Relaxed structures from a DFT study of an interstitial N2 molecule in amorphous In-Ga-Zn oxide (In:Ga:Zn = 3:1:2)

They can include metastable forms and reference structures, such as a clean host or a free molecule. Learned potentials proposed many of the starting structures, and made any amorphous part.

A periodic cell (Ga12In36N2O96Zn24), relaxed in r2SCAN:
170
Lattice="12.9662 0 0 0 12.9662 0 0 0 12.9662" pbc="T T T"
Zn 4.53 7.005 0.029
Ga 0.671 0.456 0.091
O 6.828 8.648 0.112
Ga 8.952 11.754 0.21
In 10.543 2.043 0.381
O 8.771 3.051 0.521
In 12.128 5.427 0.647
Zn 7.339 1.795 0.775
O 0.992 4.474 0.844
Zn 3.935 0.036 0.908
O 5.947 5.844 0.897
O 4.94 11.183 1.048
Zn 8.713 4.851 1.103
O 12.614 12.272 1.122
O 2.117 0.507 1.211
In 10.913 9.355 1.243
O 7.646 12.867 1.365
Zn 4.869 4.349 1.515
In 0.756 10.566 1.499
In 3.53 9.705 1.699
O 6.062 2.823 1.778
O 11.784 7.336 1.761
O 4.533 7.958 1.803
O 1.574 8.515 1.803
O 9.769 11.23 1.823
O 10.584 4.803 1.931
In 6.847 7.651 1.909
O 9.121 8.443 1.931
O 10.354 1.329 2.431
Ga 1.69 4.218 2.55
O 3.361 5.035 2.599
O 8.147 5.974 2.556
In 6.038 11.891 2.681
O 4.379 0.476 2.817
In 10.072 6.809 2.928
Zn 0.473 7.359 2.885
O 6.912 9.864 2.934
O 12.067 10.217 2.901
O 2.32 10.978 2.918
In 11.427 12.355 2.896
Zn 10.192 3.245 3.05
Zn 8.713 0.422 3.067
In 2.091 0.527 3.278
O 0.495 5.447 3.318
O 1.463 2.623 3.448
In 5.536 2.038 3.587
In 3.979 6.755 3.599
In 8.936 10.073 3.563
O 6.087 7.068 3.852
O 6.962 0.433 3.993
O 8.575 3.451 4.138
In 7.106 5.103 4.14
O 0.018 0.139 4.189
O 9.712 12.051 4.266
Zn 2.007 9.588 4.356
O 5.393 3.9 4.491
O 10.057 8.514 4.505
O 11.444 3.354 4.608
O 10.766 5.88 4.645
O 3.791 8.696 4.599
O 5.224 11.207 4.632
Zn 12.896 2.064 4.665
Ga 12.377 4.973 4.71
O 0.584 8.229 4.684
In 5.967 9.143 4.705
Zn 11.87 9.346 4.69
O 2.644 0.521 5.271
O 7.77 10.384 5.535
O 3.579 6.162 5.589
In 9.631 3.917 5.848
O 1.725 10.807 5.837
In 6.768 12.248 5.791
O 8.094 5.748 5.855
In 3.607 11.739 5.864
N 6.751 2.192 6.085
O 11.671 10.646 6.077
O 0.301 5.574 6.179
In 10.127 7.067 6.22
In 4.202 4.348 6.328
In 0.231 12.212 6.297
Ga 0.533 7.369 6.393
In 9.992 11.89 6.386
O 0.252 2.521 6.525
N 7.319 3.036 6.489
O 6.155 8.096 6.545
In 4.021 7.899 6.764
O 8.322 0.108 6.864
In 2.201 1.89 6.861
O 4.296 2.307 6.851
O 11.864 7.992 6.983
O 11.492 0.17 7.086
O 5.151 12.556 7.098
Ga 7.084 6.545 7.21
Zn 7.898 9.463 7.234
O 10.361 5.181 7.263
O 3.857 10.082 7.342
O 1.942 7.973 7.418
O 5.684 5.195 7.502
O 8.765 7.79 7.533
O 2.365 3.953 7.616
O 9.852 2.575 7.661
Zn 1.937 9.952 7.716
Zn 11.856 1.898 7.835
Zn 0.471 4.579 7.834
O 1.447 0.235 7.892
O 9.561 10.525 8.07
In 11.535 9.716 8.157
Ga 8.722 1.214 8.268
In 5.298 1.319 8.391
O 0.363 10.731 8.353
O 6.733 10.087 8.717
O 7.201 2.135 8.846
Ga 10.339 4.247 8.823
O 4.37 7.555 8.845
In 4.878 11.096 8.87
O 12.098 3.649 8.981
O 0.529 6.196 9.142
O 7.171 6.618 9.111
Zn 2.702 3.492 9.436
Zn 9.1 7.348 9.425
In 5.284 5.598 9.534
In 2.392 7.071 9.488
In 0.465 12.408 9.601
O 9.068 0.011 9.653
O 5.848 12.717 9.659
In 8.374 10.892 9.844
O 11.912 1.133 9.901
O 3.944 2.004 9.899
O 10.455 5.975 9.88
O 11.439 8.539 9.925
O 2.983 11.503 9.878
In 6.176 8.393 10.008
O 3.308 5.227 10.134
O 9.256 3.603 10.24
Ga 12.12 6.83 10.164
O 11.572 11.473 10.313
Ga 7.591 2.949 10.454
O 8.293 8.803 10.466
O 1.894 8.76 10.603
Ga 10.627 0.035 10.653
Zn 3.184 0.293 10.797
In 12.53 2.887 10.944
O 1.528 3.301 10.932
O 6.261 4.186 10.876
O 4.917 9.915 10.959
Ga 3.038 10.12 11.119
O 5.517 6.883 11.288
Zn 11.477 9.872 11.337
O 1.346 0.056 11.391
Zn 9.79 5.035 11.506
Zn 6.377 12.915 11.46
In 4.928 2.592 11.73
O 6.945 1.793 11.766
O 12.725 6.641 11.935
O 7.561 11.432 11.854
Zn 6.837 5.738 12.123
O 4.577 0.519 12.176
O 11.258 4.028 12.218
In 2.275 4.783 12.161
O 9.95 0.205 12.378
Zn 8.598 8.417 12.382
O 8.684 6.224 12.508
O 2.709 6.757 12.502
O 9.824 10.007 12.456
In 1.185 8.136 12.591
Zn 6.019 10.29 12.605
O 12.485 1.821 12.796
O 12.598 9.548 12.904
O 2.461 10.181 12.879
O 3.847 3.715 12.96

A periodic cell (Ga12In36N2O96Zn24), relaxed in HSE06:
170
Lattice="12.9662 0 0 0 12.9662 0 0 0 12.9662" pbc="T T T"
Zn 4.518 6.999 0.033
Ga 0.693 0.449 0.09
O 6.831 8.65 0.138
Ga 8.955 11.753 0.204
In 10.559 1.999 0.399
O 8.817 3.012 0.64
In 12.121 5.421 0.642
Zn 7.341 1.796 0.768
Zn 3.942 0.049 0.928
O 0.983 4.488 0.862
O 5.937 5.843 0.894
Zn 8.738 4.858 1.1
O 4.942 11.177 1.064
O 12.649 12.263 1.132
O 2.122 0.527 1.232
In 10.915 9.358 1.243
O 7.644 12.854 1.358
Zn 4.855 4.343 1.506
In 0.758 10.545 1.504
In 3.526 9.697 1.681
O 6.036 2.804 1.757
O 11.773 7.333 1.758
O 4.525 7.96 1.816
O 1.564 8.507 1.784
O 9.771 11.236 1.818
O 10.595 4.818 1.939
In 6.832 7.631 1.91
O 9.135 8.447 1.929
O 10.384 1.301 2.446
Ga 1.686 4.24 2.565
O 3.364 5.038 2.618
O 8.146 5.979 2.561
In 6.03 11.885 2.691
O 4.389 0.485 2.839
In 10.07 6.814 2.923
Zn 0.459 7.372 2.882
O 12.063 10.216 2.892
O 2.326 10.938 2.902
In 11.451 12.342 2.897
Zn 8.734 0.359 3.044
Zn 10.174 3.237 3.04
O 6.919 9.872 2.954
In 2.092 0.573 3.288
O 0.502 5.464 3.337
O 1.456 2.642 3.453
In 5.569 2.035 3.574
In 3.995 6.749 3.611
In 8.937 10.062 3.557
O 6.09 7.07 3.847
O 6.971 0.418 3.987
In 7.118 5.108 4.147
O 0.026 0.142 4.187
O 8.579 3.466 4.154
O 9.731 12.008 4.266
Zn 2.02 9.592 4.369
O 5.424 3.883 4.492
O 10.049 8.518 4.502
O 11.437 3.372 4.604
O 10.758 5.901 4.644
O 3.799 8.679 4.617
O 5.224 11.206 4.636
Zn 12.882 2.071 4.663
Ga 12.364 4.99 4.706
O 0.581 8.243 4.686
In 5.963 9.146 4.706
Zn 11.859 9.351 4.691
O 2.646 0.528 5.272
O 7.755 10.379 5.54
O 3.608 6.15 5.595
In 9.644 3.911 5.843
O 1.745 10.837 5.835
In 6.779 12.241 5.783
O 8.073 5.752 5.861
In 3.624 11.761 5.862
N 6.763 2.199 6.082
O 11.689 10.65 6.086
O 0.28 5.586 6.18
In 10.114 7.068 6.218
In 4.213 4.341 6.332
In 0.237 12.219 6.299
Ga 0.521 7.377 6.387
In 10.009 11.88 6.383
O 0.253 2.516 6.521
N 7.313 3.039 6.501
O 6.14 8.099 6.537
In 4.015 7.901 6.758
O 8.339 0.087 6.85
In 2.191 1.893 6.859
O 4.283 2.309 6.854
O 11.849 7.998 6.967
O 11.493 0.172 7.053
O 5.176 12.561 7.091
Ga 7.059 6.55 7.202
Zn 7.896 9.468 7.239
O 10.332 5.178 7.256
O 3.864 10.099 7.336
O 1.936 7.984 7.402
O 5.67 5.195 7.517
O 8.757 7.789 7.522
O 2.361 3.937 7.618
O 9.844 2.567 7.654
Zn 1.939 9.969 7.701
Zn 11.858 1.891 7.832
Zn 0.471 4.582 7.831
O 1.433 0.247 7.895
O 9.586 10.516 8.077
In 11.554 9.71 8.151
Ga 8.727 1.193 8.254
In 5.271 1.323 8.386
O 0.365 10.739 8.362
O 6.743 10.109 8.739
O 7.192 2.082 8.842
Ga 10.336 4.244 8.811
O 4.355 7.568 8.834
In 4.875 11.087 8.864
O 12.086 3.651 8.983
O 0.521 6.216 9.13
O 7.143 6.642 9.098
Zn 9.078 7.336 9.411
Zn 2.703 3.513 9.451
In 5.265 5.62 9.534
In 2.381 7.075 9.464
In 0.485 12.411 9.613
O 9.078 12.951 9.638
O 5.706 12.743 9.696
O 11.914 1.137 9.897
O 3.942 2.027 9.905
O 10.454 5.984 9.87
O 11.466 8.552 9.919
In 8.407 10.86 9.852
O 2.98 11.47 9.882
In 6.17 8.4 10.005
O 3.298 5.258 10.127
O 9.224 3.623 10.209
Ga 12.118 6.836 10.162
O 11.607 11.492 10.343
Ga 7.565 2.962 10.412
O 8.288 8.792 10.472
Ga 10.634 0.035 10.644
O 1.908 8.724 10.623
Zn 3.236 0.262 10.796
O 6.241 4.189 10.845
In 12.519 2.884 10.944
O 1.49 3.361 10.925
O 4.921 9.903 10.96
Ga 3.043 10.094 11.119
O 5.512 6.898 11.282
Zn 11.494 9.878 11.341
O 1.375 0.07 11.387
Zn 6.398 12.938 11.442
Zn 9.802 5.027 11.484
In 4.927 2.593 11.723
O 6.954 1.823 11.755
O 7.566 11.436 11.838
O 12.708 6.639 11.937
Zn 6.818 5.739 12.115
O 4.594 0.541 12.202
O 11.253 4.012 12.221
In 2.263 4.785 12.176
O 9.946 0.203 12.365
Zn 8.589 8.429 12.395
O 8.673 6.181 12.501
O 2.692 6.739 12.541
O 9.83 10.008 12.457
In 1.177 8.119 12.596
Zn 6.024 10.292 12.61
O 12.482 1.793 12.778
O 3.851 3.731 12.93
O 12.599 9.536 12.914
O 2.467 10.169 12.873
